Relaxed structures from a DFT study of Mo(CO)6 adsorbed on AlN(0001), with NH2 on three in four of the top Al atoms and NH3 on the rest

They can include metastable forms and reference structures, such as a clean host or a free molecule. Learned potentials proposed many of the starting structures, and made any amorphous part.

A slab (Al48C6H36MoN60O6), relaxed in r2SCAN+rVV10 with the first 57 atoms held:
157
Lattice="10.7517 0 0 -5.3759 9.3113 0 0 0 33" pbc="T T F"
H 1.787 0.009 5
H -0.886 1.552 5
H 1.786 3.095 5
H 7.163 3.113 5
H 4.49 4.656 5
H 1.787 6.216 5
H 7.163 6.199 5
H -0.885 7.759 5
H 1.787 9.303 5
N 7.169 0.002 6.022
N 4.48 1.552 6.023
N 9.854 1.552 6.022
N 1.793 3.106 6.022
N 7.169 3.103 6.022
N -0.896 4.656 6.023
N 4.478 4.656 6.022
N -3.583 6.209 6.023
N 1.793 6.206 6.022
N -0.897 7.76 6.023
N 4.48 7.759 6.023
N -3.583 9.31 6.023
Al 3.621 0.063 6.587
Al 0.896 1.552 6.617
Al 6.199 1.552 6.587
Al 3.62 3.041 6.587
Al -1.755 3.167 6.587
Al 0.823 4.656 6.587
Al 6.272 4.656 6.617
Al -1.755 6.144 6.587
Al 3.62 6.271 6.587
Al 0.896 7.76 6.617
Al 6.199 7.759 6.587
Al 3.621 9.248 6.587
N 3.584 0 8.482
N 8.96 0 8.482
N 0.896 1.552 8.482
N 6.272 1.552 8.482
N -1.792 3.104 8.482
N 3.584 3.104 8.482
N 0.896 4.656 8.482
N 6.272 4.656 8.482
N -1.792 6.207 8.482
N 3.584 6.207 8.482
N -4.48 7.759 8.482
N 0.896 7.759 8.482
Al 1.792 0 9.07
Al 7.168 0 9.07
Al -0.896 1.552 9.07
Al 4.48 1.552 9.07
Al 1.792 3.104 9.07
Al 7.168 3.104 9.07
Al -0.896 4.656 9.07
Al 4.48 4.656 9.07
Al -3.584 6.207 9.07
Al 1.792 6.207 9.07
Al -0.896 7.759 9.07
Al 4.48 7.759 9.07
N 1.791 0.007 10.945
N 7.162 6.203 10.946
N -0.889 7.758 10.946
N -0.892 1.549 10.952
N 4.481 1.555 10.958
N 1.787 3.103 10.951
N 7.169 3.109 10.952
N -0.895 4.654 10.958
N 4.484 4.652 10.951
N 1.794 6.213 10.95
N 4.479 7.759 10.957
N 1.788 9.31 10.951
Al 8.954 0.003 11.565
Al 0.896 1.554 11.581
Al 6.279 1.556 11.567
Al 3.576 3.108 11.567
Al 8.96 3.097 11.568
Al 0.903 4.662 11.565
Al 6.271 4.654 11.584
Al -1.798 6.212 11.553
Al 3.586 6.199 11.566
Al -4.473 7.763 11.553
Al 0.898 7.76 11.582
Al -1.792 9.305 11.553
N 0.901 4.677 13.45
N -1.803 6.213 13.427
N -4.468 7.77 13.429
N -1.788 9.3 13.428
N 3.573 9.307 13.448
N 0.896 1.554 13.46
N 6.276 1.565 13.451
N -1.782 3.095 13.453
N 3.564 3.101 13.453
N 6.271 4.655 13.463
N 3.598 6.193 13.45
N 0.898 7.759 13.461
Al 4.476 1.546 13.969
Al -0.899 4.666 13.969
Al 4.49 7.758 13.968
Al 1.804 0.007 14.063
Al 7.156 0.005 14.088
Al 9.859 1.535 14.084
Al 1.766 3.113 14.08
Al 7.18 3.113 14.093
Al 4.486 4.633 14.087
Al 1.81 6.226 14.084
Al 7.161 6.214 14.065
Al -0.896 7.75 14.063
N 1.878 0.104 15.928
N 7.01 0.061 15.932
N 9.908 1.38 15.932
N 4.434 1.466 15.899
N 1.571 3.155 15.926
N 7.292 3.215 15.934
N 4.538 4.454 15.928
N -0.93 4.761 15.898
N 7.041 6.232 15.924
N 1.955 6.358 15.927
N -0.845 7.639 15.924
N 4.577 7.754 15.897
H 1.014 0.551 16.234
H 5.225 0.882 16.203
H 3.534 1.024 16.18
H -1.822 4.372 16.224
H 7.071 5.264 16.241
H -0.863 5.769 16.165
H 5.411 7.197 16.18
H -0.018 8.144 16.239
H 4.681 8.728 16.208
H 4.531 2.411 16.277
H -0.15 4.211 16.269
H 3.708 7.357 16.264
H 7.189 0.933 16.409
H 9.058 1.154 16.427
H -0.332 2.103 16.422
H 1.835 4.006 16.401
H 3.71 4.176 16.432
H 2.609 5.74 16.387
H -2.936 6.669 16.409
H -1.61 8.101 16.403
H -3.519 8.514 16.391
H 1.905 2.365 16.462
H 7.965 2.677 16.457
H 6.441 3.331 16.469
H 5.069 5.097 16.5
H 1.136 6.471 16.509
H 1.99 8.592 16.468
O 3.301 2.761 18.682
O -1.324 3.135 18.69
O 5.971 8.262 18.732
C 2.421 2.347 19.282
C -0.519 2.595 19.294
C -4.666 9.239 19.311
Mo 0.885 1.638 20.445
C 2.267 0.682 21.628
C 1.042 3.314 21.617
C 10.132 0.947 21.66
O 3.034 0.153 22.286
O 9.298 0.566 22.34
O 1.129 4.245 22.272

A slab (Al48C6H36MoN60O6), relaxed in r2SCAN+rVV10 with the first 57 atoms held:
157
Lattice="10.7517 0 0 -5.3759 9.3113 0 0 0 33" pbc="T T F"
H 1.787 0.009 5
H -0.886 1.552 5
H 1.786 3.095 5
H 7.163 3.113 5
H 4.49 4.656 5
H 1.787 6.216 5
H 7.163 6.199 5
H -0.885 7.759 5
H 1.787 9.303 5
N 7.169 0.002 6.022
N 4.48 1.552 6.023
N 9.854 1.552 6.022
N 1.793 3.106 6.022
N 7.169 3.103 6.022
N -0.896 4.656 6.023
N 4.478 4.656 6.022
N -3.583 6.209 6.023
N 1.793 6.206 6.022
N -0.897 7.76 6.023
N 4.48 7.759 6.023
N -3.583 9.31 6.023
Al 3.621 0.063 6.587
Al 0.896 1.552 6.617
Al 6.199 1.552 6.587
Al 3.62 3.041 6.587
Al -1.755 3.167 6.587
Al 0.823 4.656 6.587
Al 6.272 4.656 6.617
Al -1.755 6.144 6.587
Al 3.62 6.271 6.587
Al 0.896 7.76 6.617
Al 6.199 7.759 6.587
Al 3.621 9.248 6.587
N 3.584 0 8.482
N 8.96 0 8.482
N 0.896 1.552 8.482
N 6.272 1.552 8.482
N -1.792 3.104 8.482
N 3.584 3.104 8.482
N 0.896 4.656 8.482
N 6.272 4.656 8.482
N -1.792 6.207 8.482
N 3.584 6.207 8.482
N -4.48 7.759 8.482
N 0.896 7.759 8.482
Al 1.792 0 9.07
Al 7.168 0 9.07
Al -0.896 1.552 9.07
Al 4.48 1.552 9.07
Al 1.792 3.104 9.07
Al 7.168 3.104 9.07
Al -0.896 4.656 9.07
Al 4.48 4.656 9.07
Al -3.584 6.207 9.07
Al 1.792 6.207 9.07
Al -0.896 7.759 9.07
Al 4.48 7.759 9.07
N 1.791 0.007 10.945
N 7.162 6.203 10.946
N -0.89 7.757 10.946
N -0.893 1.549 10.951
N 4.48 1.554 10.958
N 1.786 3.103 10.951
N 7.168 3.108 10.952
N -0.895 4.654 10.958
N 4.483 4.651 10.951
N 1.794 6.212 10.951
N 4.478 7.758 10.957
N 1.787 9.309 10.951
Al 8.953 0.002 11.565
Al 0.895 1.553 11.581
Al 6.277 1.556 11.567
Al 3.576 3.107 11.567
Al 8.959 3.097 11.568
Al 0.902 4.662 11.566
Al 6.27 4.654 11.584
Al -1.798 6.211 11.553
Al 3.585 6.198 11.566
Al -4.473 7.762 11.553
Al 0.897 7.759 11.582
Al -1.792 9.304 11.553
N 0.9 4.676 13.45
N -1.805 6.212 13.427
N -4.47 7.769 13.428
N -1.789 9.299 13.429
N 3.571 9.306 13.448
N 0.895 1.553 13.459
N 6.274 1.563 13.451
N -1.784 3.094 13.453
N 3.563 3.099 13.454
N 6.269 4.654 13.463
N 3.596 6.192 13.45
N 0.897 7.758 13.461
Al 4.474 1.545 13.97
Al -0.901 4.665 13.97
Al 4.489 7.756 13.967
Al 1.802 0.005 14.063
Al 7.154 0.004 14.087
Al 9.857 1.533 14.083
Al 1.764 3.112 14.08
Al 7.178 3.111 14.092
Al 4.484 4.632 14.088
Al 1.809 6.224 14.085
Al 7.159 6.213 14.064
Al -0.897 7.749 14.063
N 1.875 0.101 15.929
N 7.007 0.061 15.932
N 9.905 1.376 15.93
N 4.429 1.464 15.901
N 1.567 3.152 15.925
N 7.286 3.214 15.933
N 4.534 4.451 15.929
N -0.934 4.757 15.9
N 7.038 6.229 15.923
N 1.952 6.357 15.927
N -0.847 7.637 15.925
N 4.573 7.751 15.896
H 1.01 0.546 16.235
H 5.22 0.881 16.206
H 3.529 1.021 16.18
H -1.827 4.368 16.224
H 7.066 5.261 16.239
H -0.867 5.764 16.168
H 5.407 7.195 16.179
H -0.021 8.145 16.239
H 4.675 8.726 16.208
H 4.524 2.409 16.28
H -0.155 4.206 16.271
H 3.703 7.353 16.261
H 7.184 0.933 16.409
H 9.052 1.156 16.422
H -0.335 2.1 16.419
H 1.829 4.003 16.403
H 3.703 4.175 16.43
H 2.602 5.737 16.391
H -2.942 6.666 16.412
H -1.613 8.096 16.404
H -3.521 8.51 16.389
H 1.899 2.362 16.463
H 7.953 2.676 16.463
H 6.432 3.335 16.463
H 5.061 5.097 16.502
H 1.132 6.474 16.507
H 1.988 8.592 16.469
O 3.201 2.748 18.721
O -1.424 3.028 18.679
O 6.006 8.181 18.718
C 2.325 2.313 19.313
C -0.617 2.49 19.283
C -4.679 9.159 19.302
Mo 0.79 1.556 20.448
C 10.029 0.802 21.615
C 0.867 3.228 21.635
C 2.173 0.642 21.662
O 2.939 0.138 22.342
O 9.187 0.382 22.261
O 0.907 4.157 22.297

A slab (Al48C6H36MoN60O6), relaxed in r2SCAN+rVV10 with the first 57 atoms held:
157
Lattice="10.7517 0 0 -5.3759 9.3113 0 0 0 33" pbc="T T F"
H 1.787 0.009 5
H -0.886 1.552 5
H 1.786 3.095 5
H 7.163 3.113 5
H 4.49 4.656 5
H 1.787 6.216 5
H 7.163 6.199 5
H -0.885 7.759 5
H 1.787 9.303 5
N 7.169 0.002 6.022
N 4.48 1.552 6.023
N 9.854 1.552 6.022
N 1.793 3.106 6.022
N 7.169 3.103 6.022
N -0.896 4.656 6.023
N 4.478 4.656 6.022
N -3.583 6.209 6.023
N 1.793 6.206 6.022
N -0.897 7.76 6.023
N 4.48 7.759 6.023
N -3.583 9.31 6.023
Al 3.621 0.063 6.587
Al 0.896 1.552 6.617
Al 6.199 1.552 6.587
Al 3.62 3.041 6.587
Al -1.755 3.167 6.587
Al 0.823 4.656 6.587
Al 6.272 4.656 6.617
Al -1.755 6.144 6.587
Al 3.62 6.271 6.587
Al 0.896 7.76 6.617
Al 6.199 7.759 6.587
Al 3.621 9.248 6.587
N 3.584 0 8.482
N 8.96 0 8.482
N 0.896 1.552 8.482
N 6.272 1.552 8.482
N -1.792 3.104 8.482
N 3.584 3.104 8.482
N 0.896 4.656 8.482
N 6.272 4.656 8.482
N -1.792 6.207 8.482
N 3.584 6.207 8.482
N -4.48 7.759 8.482
N 0.896 7.759 8.482
Al 1.792 0 9.07
Al 7.168 0 9.07
Al -0.896 1.552 9.07
Al 4.48 1.552 9.07
Al 1.792 3.104 9.07
Al 7.168 3.104 9.07
Al -0.896 4.656 9.07
Al 4.48 4.656 9.07
Al -3.584 6.207 9.07
Al 1.792 6.207 9.07
Al -0.896 7.759 9.07
Al 4.48 7.759 9.07
N 1.79 0.007 10.945
N 7.162 6.203 10.945
N -0.889 7.757 10.945
N -0.893 1.549 10.952
N 4.48 1.554 10.958
N 1.786 3.103 10.95
N 7.169 3.108 10.952
N -0.895 4.654 10.958
N 4.483 4.652 10.951
N 1.793 6.213 10.951
N 4.478 7.759 10.958
N 1.787 9.31 10.952
Al 8.953 0.003 11.567
Al 0.895 1.554 11.582
Al 6.278 1.556 11.567
Al 3.575 3.107 11.566
Al 8.96 3.096 11.567
Al 0.903 4.661 11.566
Al 6.271 4.654 11.582
Al -1.798 6.212 11.552
Al 3.585 6.199 11.566
Al -4.474 7.762 11.552
Al 0.897 7.759 11.582
Al -1.793 9.304 11.552
N 3.564 3.1 13.45
N -1.805 6.212 13.426
N -4.47 7.768 13.427
N -1.79 9.298 13.426
N 0.895 1.553 13.461
N 6.274 1.565 13.452
N -1.783 3.095 13.452
N 0.902 4.675 13.45
N 6.27 4.655 13.461
N 3.597 6.193 13.45
N 0.897 7.759 13.461
N 3.571 9.308 13.452
Al 4.472 1.545 13.967
Al -0.899 4.665 13.968
Al 4.489 7.757 13.968
Al 1.801 0.004 14.063
Al 7.153 0.005 14.088
Al 9.858 1.537 14.089
Al 1.768 3.111 14.085
Al 7.179 3.114 14.089
Al 4.485 4.632 14.086
Al 1.809 6.224 14.085
Al 7.159 6.214 14.063
Al -0.898 7.75 14.063
N 1.875 0.098 15.925
N 7 0.053 15.935
N 9.892 1.382 15.936
N 4.413 1.463 15.893
N 1.58 3.164 15.926
N 7.295 3.22 15.936
N 4.533 4.443 15.926
N -0.941 4.757 15.895
N 7.041 6.231 15.925
N 1.949 6.361 15.926
N -0.854 7.638 15.925
N 4.589 7.747 15.896
H 1.025 0.565 16.24
H 5.199 0.882 16.209
H 3.509 1.017 16.165
H -1.837 4.367 16.211
H 7.061 5.262 16.24
H -0.875 5.762 16.166
H 5.426 7.187 16.167
H -0.025 8.14 16.24
H 4.699 8.719 16.212
H 4.503 2.408 16.273
H -0.168 4.205 16.274
H 3.725 7.353 16.275
H 7.188 0.915 16.425
H 9.053 1.111 16.426
H 7.949 2.629 16.427
H 1.777 4.033 16.401
H 3.682 4.178 16.402
H 2.604 5.755 16.4
H -2.922 6.657 16.398
H -1.617 8.107 16.398
H -3.526 8.514 16.398
H -0.354 2.087 16.456
H 1.882 2.394 16.508
H 6.431 3.306 16.455
H 5.049 5.09 16.508
H 1.131 6.483 16.508
H 1.983 8.572 16.454
O 5.461 2.398 18.728
O -0.74 3.353 18.735
O 3.215 8.252 18.738
C 6.389 2.093 19.32
C -1.469 2.704 19.328
C 3.001 9.206 19.328
Mo 8.009 1.564 20.469
C 6.755 0.441 21.647
C 9.596 1.053 21.668
C 7.653 3.203 21.655
O -0.274 0.772 22.336
O 7.456 4.111 22.317
O 0.682 9.129 22.3

A slab (Al48C6H36MoN60O6), relaxed in r2SCAN+rVV10 with the first 57 atoms held:
157
Lattice="10.7517 0 0 -5.3759 9.3113 0 0 0 33" pbc="T T F"
H 1.787 0.009 5
H -0.886 1.552 5
H 1.786 3.095 5
H 7.163 3.113 5
H 4.49 4.656 5
H 1.787 6.216 5
H 7.163 6.199 5
H -0.885 7.759 5
H 1.787 9.303 5
N 7.169 0.002 6.022
N 4.48 1.552 6.023
N 9.854 1.552 6.022
N 1.793 3.106 6.022
N 7.169 3.103 6.022
N -0.896 4.656 6.023
N 4.478 4.656 6.022
N -3.583 6.209 6.023
N 1.793 6.206 6.022
N -0.897 7.76 6.023
N 4.48 7.759 6.023
N -3.583 9.31 6.023
Al 3.621 0.063 6.587
Al 0.896 1.552 6.617
Al 6.199 1.552 6.587
Al 3.62 3.041 6.587
Al -1.755 3.167 6.587
Al 0.823 4.656 6.587
Al 6.272 4.656 6.617
Al -1.755 6.144 6.587
Al 3.62 6.271 6.587
Al 0.896 7.76 6.617
Al 6.199 7.759 6.587
Al 3.621 9.248 6.587
N 3.584 0 8.482
N 8.96 0 8.482
N 0.896 1.552 8.482
N 6.272 1.552 8.482
N -1.792 3.104 8.482
N 3.584 3.104 8.482
N 0.896 4.656 8.482
N 6.272 4.656 8.482
N -1.792 6.207 8.482
N 3.584 6.207 8.482
N -4.48 7.759 8.482
N 0.896 7.759 8.482
Al 1.792 0 9.07
Al 7.168 0 9.07
Al -0.896 1.552 9.07
Al 4.48 1.552 9.07
Al 1.792 3.104 9.07
Al 7.168 3.104 9.07
Al -0.896 4.656 9.07
Al 4.48 4.656 9.07
Al -3.584 6.207 9.07
Al 1.792 6.207 9.07
Al -0.896 7.759 9.07
Al 4.48 7.759 9.07
N 1.793 0.006 10.948
N 1.79 3.098 10.948
N 4.482 4.654 10.948
N 7.165 6.206 10.944
N -0.886 7.76 10.948
N -0.892 1.544 10.954
N 4.481 1.553 10.961
N 7.163 3.104 10.952
N -0.9 4.653 10.95
N 1.789 6.214 10.955
N 4.479 7.765 10.957
N 1.791 9.309 10.953
Al 0.896 4.65 11.55
Al 8.952 0.004 11.58
Al 6.277 1.549 11.571
Al 0.897 1.552 11.588
Al 3.578 3.108 11.568
Al 8.958 3.093 11.559
Al 6.271 4.658 11.576
Al -1.794 6.213 11.554
Al 3.589 6.205 11.555
Al -4.473 7.764 11.557
Al 0.897 7.768 11.586
Al -1.793 9.304 11.561
N 8.961 3.087 13.432
N 0.887 4.652 13.424
N 6.27 4.662 13.448
N -1.79 6.217 13.428
N 3.594 6.205 13.432
N -4.471 7.768 13.431
N -1.787 9.3 13.439
N 6.279 1.54 13.462
N 0.899 1.552 13.467
N 3.575 3.105 13.455
N 0.908 7.774 13.478
N 3.564 9.307 13.479
Al 4.479 1.546 13.98
Al -0.908 4.652 13.963
Al 1.795 6.198 14.01
Al 4.49 7.753 13.985
Al 1.802 0.004 14.073
Al 7.166 0.007 14.122
Al -0.892 1.547 14.098
Al 1.776 3.111 14.095
Al 7.174 3.112 14.07
Al 4.485 4.649 14.075
Al -3.582 6.211 14.063
Al -0.89 7.757 14.085
N 1.912 0.088 15.93
O 7.163 0.214 15.929
N 9.917 1.399 15.934
N 4.424 1.504 15.915
N 1.636 3.099 15.938
N 7.226 3.246 15.901
N -0.997 4.649 15.887
N 4.51 4.621 15.91
N 1.904 6.124 15.851
N 7.097 6.265 15.92
N -0.817 7.668 15.928
N 4.644 7.794 15.911
H -1.898 4.186 16.145
H 2.754 5.607 16.081
H 3.528 1.034 16.18
H -0.995 5.617 16.24
H 5.531 7.295 16.153
H 4.705 8.795 16.18
H 1.056 0.493 16.303
H 5.209 1.005 16.326
H 4.449 2.455 16.279
H 6.331 3.573 16.253
H -0.226 4.103 16.284
H 7.122 5.327 16.312
H 1.136 5.685 16.339
H -2.842 6.713 16.332
H -0.22 2.066 16.388
H 1.85 2.238 16.423
H 7.43 2.41 16.43
H 3.886 7.379 16.439
H 0.097 7.724 16.355
H -3.388 8.513 16.412
H 9.061 1.374 16.469
H 1.965 3.856 16.514
H 3.86 4.172 16.532
H 5.128 5.195 16.465
H -1.428 8.226 16.509
H 2.024 7.305 16.847
C 7.24 0.045 17.241
N 2.061 8.097 17.584
O -1.395 3.47 18.622
O 4.721 3.503 18.639
H 2.082 7.88 18.566
C 5.568 2.721 18.7
C 8.5 2.715 18.756
Mo 7.009 1.384 19.161
C 5.481 0.075 19.533
O -0.777 8.672 19.694
C 8.458 0.228 20.04
O 3.889 8.964 20.615
C 6.82 2.194 20.979
O 6.704 2.645 22.029

A slab (Al48H36N60), relaxed in r2SCAN+rVV10 with the first 57 atoms held:
144
Lattice="10.7517 0 0 -5.3759 9.3113 0 0 0 29" pbc="T T F"
H 1.787 0.009 5
H -0.886 1.552 5
H 1.786 3.095 5
H 7.163 3.113 5
H 4.49 4.656 5
H 1.787 6.216 5
H 7.163 6.199 5
H -0.885 7.759 5
H 1.787 9.303 5
N 7.169 0.002 6.022
N 4.48 1.552 6.023
N 9.854 1.552 6.022
N 1.793 3.106 6.022
N 7.169 3.103 6.022
N -0.896 4.656 6.023
N 4.478 4.656 6.022
N -3.583 6.209 6.023
N 1.793 6.206 6.022
N -0.897 7.76 6.023
N 4.48 7.759 6.023
N -3.583 9.31 6.023
Al 3.621 0.063 6.587
Al 0.896 1.552 6.617
Al 6.199 1.552 6.587
Al 3.62 3.041 6.587
Al -1.755 3.167 6.587
Al 0.823 4.656 6.587
Al 6.272 4.656 6.617
Al -1.755 6.144 6.587
Al 3.62 6.271 6.587
Al 0.896 7.76 6.617
Al 6.199 7.759 6.587
Al 3.621 9.248 6.587
N 3.584 0 8.482
N 8.96 0 8.482
N 0.896 1.552 8.482
N 6.272 1.552 8.482
N -1.792 3.104 8.482
N 3.584 3.104 8.482
N 0.896 4.656 8.482
N 6.272 4.656 8.482
N -1.792 6.207 8.482
N 3.584 6.207 8.482
N -4.48 7.759 8.482
N 0.896 7.759 8.482
Al 1.792 0 9.07
Al 7.168 0 9.07
Al -0.896 1.552 9.07
Al 4.48 1.552 9.07
Al 1.792 3.104 9.07
Al 7.168 3.104 9.07
Al -0.896 4.656 9.07
Al 4.48 4.656 9.07
Al -3.584 6.207 9.07
Al 1.792 6.207 9.07
Al -0.896 7.759 9.07
Al 4.48 7.759 9.07
N 1.789 0.005 10.947
N 1.788 3.1 10.948
N 4.485 4.654 10.948
N 1.791 6.213 10.948
N 7.165 6.202 10.947
N -0.889 7.759 10.947
N -0.894 1.55 10.954
N 4.482 1.553 10.957
N 7.168 3.106 10.954
N -0.896 4.653 10.957
N 4.478 7.76 10.957
N 1.79 9.31 10.954
Al 8.956 0.003 11.571
Al 0.894 1.553 11.583
Al 6.277 1.554 11.571
Al 3.579 3.108 11.559
Al 8.959 3.098 11.571
Al 0.903 4.658 11.559
Al 6.272 4.653 11.583
Al -1.795 6.212 11.555
Al 3.583 6.2 11.559
Al -4.474 7.759 11.555
Al 0.898 7.76 11.583
Al -1.794 9.306 11.555
N 3.573 3.107 13.438
N 0.905 4.663 13.438
N -1.794 6.214 13.431
N 3.587 6.196 13.438
N -4.473 7.758 13.431
N -1.796 9.306 13.431
N 0.892 1.553 13.463
N 6.272 1.559 13.46
N -1.785 3.099 13.46
N 6.272 4.651 13.463
N 0.899 7.761 13.463
N 3.577 9.306 13.46
Al 4.467 1.55 13.976
Al -0.891 4.667 13.975
Al 4.488 7.749 13.976
Al 7.157 0.002 14.091
Al 9.859 1.54 14.09
Al 1.781 3.106 14.073
Al 7.175 3.112 14.091
Al 4.483 4.645 14.073
Al -3.583 6.209 14.069
Al 1.8 6.215 14.073
Al -0.898 7.759 14.069
Al -3.582 9.309 14.069
N 7.026 0.043 15.938
N 1.826 0.053 15.929
N 9.886 1.405 15.937
N 4.372 1.56 15.912
N 1.675 3.139 15.934
N 7.277 3.202 15.938
N 4.507 4.536 15.935
N -0.834 4.743 15.912
N 7.107 6.208 15.929
N 1.882 6.291 15.934
N -0.865 7.703 15.929
N 4.529 7.662 15.913
H 0.941 0.463 16.229
H 3.484 1.095 16.189
H 4.394 2.545 16.226
H 0.009 4.231 16.225
H 7.194 5.236 16.228
H -0.792 5.744 16.189
H 5.375 7.125 16.189
H 3.664 7.189 16.228
H -0.066 8.266 16.227
H 5.159 1.034 16.297
H 1.644 2.204 16.328
H -1.683 4.324 16.297
H 5.332 4.976 16.328
H 1.086 6.782 16.327
H 4.591 8.607 16.296
H 7.152 0.933 16.399
H 9.051 1.066 16.393
H 7.987 2.646 16.394
H 2.485 3.553 16.382
H 3.744 5.029 16.384
H 1.838 5.381 16.381
H -2.865 6.666 16.385
H -1.651 8.149 16.387
H -3.543 8.459 16.385
H -0.421 2.099 16.523
H 6.454 3.24 16.523
H 2.026 8.618 16.52
